Relaxed structures: Mg2SeI2

One point defect at a time was put into a sheet of Mg2SeI2: Mg vacancy; Se vacancy. The perfect cell has 35 atoms. Its lattice was held, and the atoms relaxed.

A neutral Mg vacancy in a sheet of Mg2SeI2, 35-atom cell, relaxed in r2SCAN (VASP):
34
Lattice="-8.0687 -6.9877 0 10.0858 -3.4938 0 0 0 19.5441" pbc="T T F"
I -0.011 -9.336 6.49
I -1.985 -5.866 6.483
I -6.03 -5.774 6.483
I 2.017 -5.823 6.498
I 6.074 -5.823 6.49
I -0.011 -2.31 6.49
I 3.981 -2.335 6.483
Mg -2.007 -8.222 8.261
Mg 1.985 -8.225 8.252
Mg 4.113 -4.65 8.252
Mg -3.98 -4.615 8.261
Mg -0.047 -4.595 8.252
Mg 1.952 -1.139 8.261
Se -4.034 -6.988 9.742
Se 0.026 -7.008 9.76
Se 4.038 -6.955 9.76
Se -7.949 -6.923 9.831
Se -2.021 -3.63 9.831
Se 1.987 -3.507 9.76
Se 5.935 -3.422 9.831
Mg 0.005 -9.349 11.234
Mg 6.077 -5.802 11.234
Mg -0.03 -2.318 11.234
Mg -6.056 -5.835 11.325
Mg -2.025 -5.813 11.325
Mg 2.017 -5.823 11.325
Mg 4.047 -2.328 11.325
I -1.996 -8.127 13.05
I -4.067 -4.653 13.05
I 8.069 -4.658 13.001
I 2.029 -1.196 13.05
I 1.997 -8.146 13.054
I 4.039 -4.679 13.054
I 0.015 -4.644 13.054

A neutral Mg vacancy in a sheet of Mg2SeI2, 35-atom cell, relaxed in PBEsol (VASP):
34
Lattice="-7.9959 -6.9247 0 9.9949 -3.4623 0 0 0 19.5441" pbc="T T F"
I -0.012 -9.285 6.512
I -1.965 -5.817 6.483
I 1.999 -5.771 6.505
I 6.048 -5.755 6.512
I -5.974 -5.718 6.483
I -0.039 -2.272 6.512
I 3.941 -2.315 6.483
Mg -1.99 -8.144 8.264
Mg 1.968 -8.144 8.256
Mg -3.946 -4.576 8.264
Mg -0.041 -4.557 8.256
Mg 4.07 -4.61 8.256
Mg 1.938 -1.13 8.264
Se -3.998 -6.925 9.737
Se -7.891 -6.867 9.826
Se 0.021 -6.932 9.757
Se 3.994 -6.902 9.757
Se -2.002 -3.582 9.826
Se 1.982 -3.477 9.757
Se 5.895 -3.4 9.826
Mg 0.003 -9.264 11.237
Mg 6.022 -5.753 11.237
Mg -0.028 -2.295 11.237
Mg -6.004 -5.781 11.317
Mg -2.005 -5.759 11.317
Mg 1.999 -5.771 11.318
Mg 4.011 -2.309 11.317
I -1.976 -8.054 13.042
I 1.975 -8.073 13.047
I -4.031 -4.609 13.042
I 0.017 -4.598 13.047
I 4.005 -4.64 13.047
I 7.996 -4.616 13.008
I 2.009 -1.186 13.042

A neutral Se vacancy in a sheet of Mg2SeI2, 35-atom cell, relaxed in r2SCAN (VASP):
34
Lattice="-8.0687 -6.9877 0 10.0858 -3.4938 0 0 0 19.5441" pbc="T T F"
I -2.031 -5.822 6.51
I 1.999 -5.839 6.531
I 6.055 -5.814 6.533
I 4.002 -2.312 6.537
I 0.011 -9.334 6.583
I -6.094 -5.833 6.582
I -0.011 -2.298 6.58
Mg -2.043 -8.148 8.227
Mg -0.011 -4.669 8.227
Mg 4.02 -4.656 8.203
Mg -4.04 -4.648 8.227
Mg 2.002 -8.176 8.313
Mg 8.084 -4.647 8.317
Mg 1.971 -1.142 8.324
Se -4.04 -6.984 9.782
Se -0.019 -6.983 9.781
Se 4.021 -6.978 9.78
Se -2.033 -3.502 9.78
Se 2.011 -3.499 9.781
Se 6.032 -3.496 9.782
Mg -6.093 -5.835 11.245
Mg -0.011 -2.291 11.24
Mg 0.007 -9.332 11.25
Mg 2 -5.81 11.335
Mg 6.029 -5.829 11.335
Mg 4.032 -2.331 11.336
Mg -2.032 -5.821 11.358
I -2.018 -8.162 13.031
I 1.999 -8.181 12.981
I -4.069 -4.663 13.027
I -0.011 -4.635 13.025
I 8.082 -4.645 12.982
I 1.979 -1.145 12.982
I 4.02 -4.657 13.052

A neutral Se vacancy in a sheet of Mg2SeI2, 35-atom cell, relaxed in PBEsol (VASP):
34
Lattice="-7.9959 -6.9247 0 9.9949 -3.4623 0 0 0 19.5441" pbc="T T F"
I -2.013 -5.769 6.513
I 1.98 -5.799 6.54
I 6.011 -5.756 6.541
I 3.957 -2.286 6.543
I 0.009 -9.25 6.58
I -6.04 -5.779 6.581
I -0.01 -2.277 6.58
Mg -2.027 -8.075 8.234
Mg -4.004 -4.604 8.234
Mg -0.01 -4.627 8.234
Mg 3.984 -4.615 8.206
Mg 1.98 -8.12 8.329
Mg 8.025 -4.595 8.332
Mg 1.947 -1.126 8.333
Se -4.004 -6.918 9.782
Se -0.022 -6.919 9.782
Se 3.983 -6.914 9.779
Se -2.014 -3.47 9.782
Se 1.994 -3.466 9.78
Se 5.975 -3.465 9.78
Mg 0.02 -9.257 11.234
Mg -6.05 -5.788 11.233
Mg -0.009 -2.258 11.231
Mg 1.98 -5.756 11.328
Mg 5.974 -5.779 11.328
Mg 3.997 -2.309 11.328
Mg -2.013 -5.768 11.355
I -1.989 -8.095 13.022
I 1.979 -8.107 12.982
I -4.042 -4.627 13.02
I -0.01 -4.583 13.019
I 3.984 -4.615 13.049
I 8.009 -4.605 12.983
I 1.962 -1.134 12.984
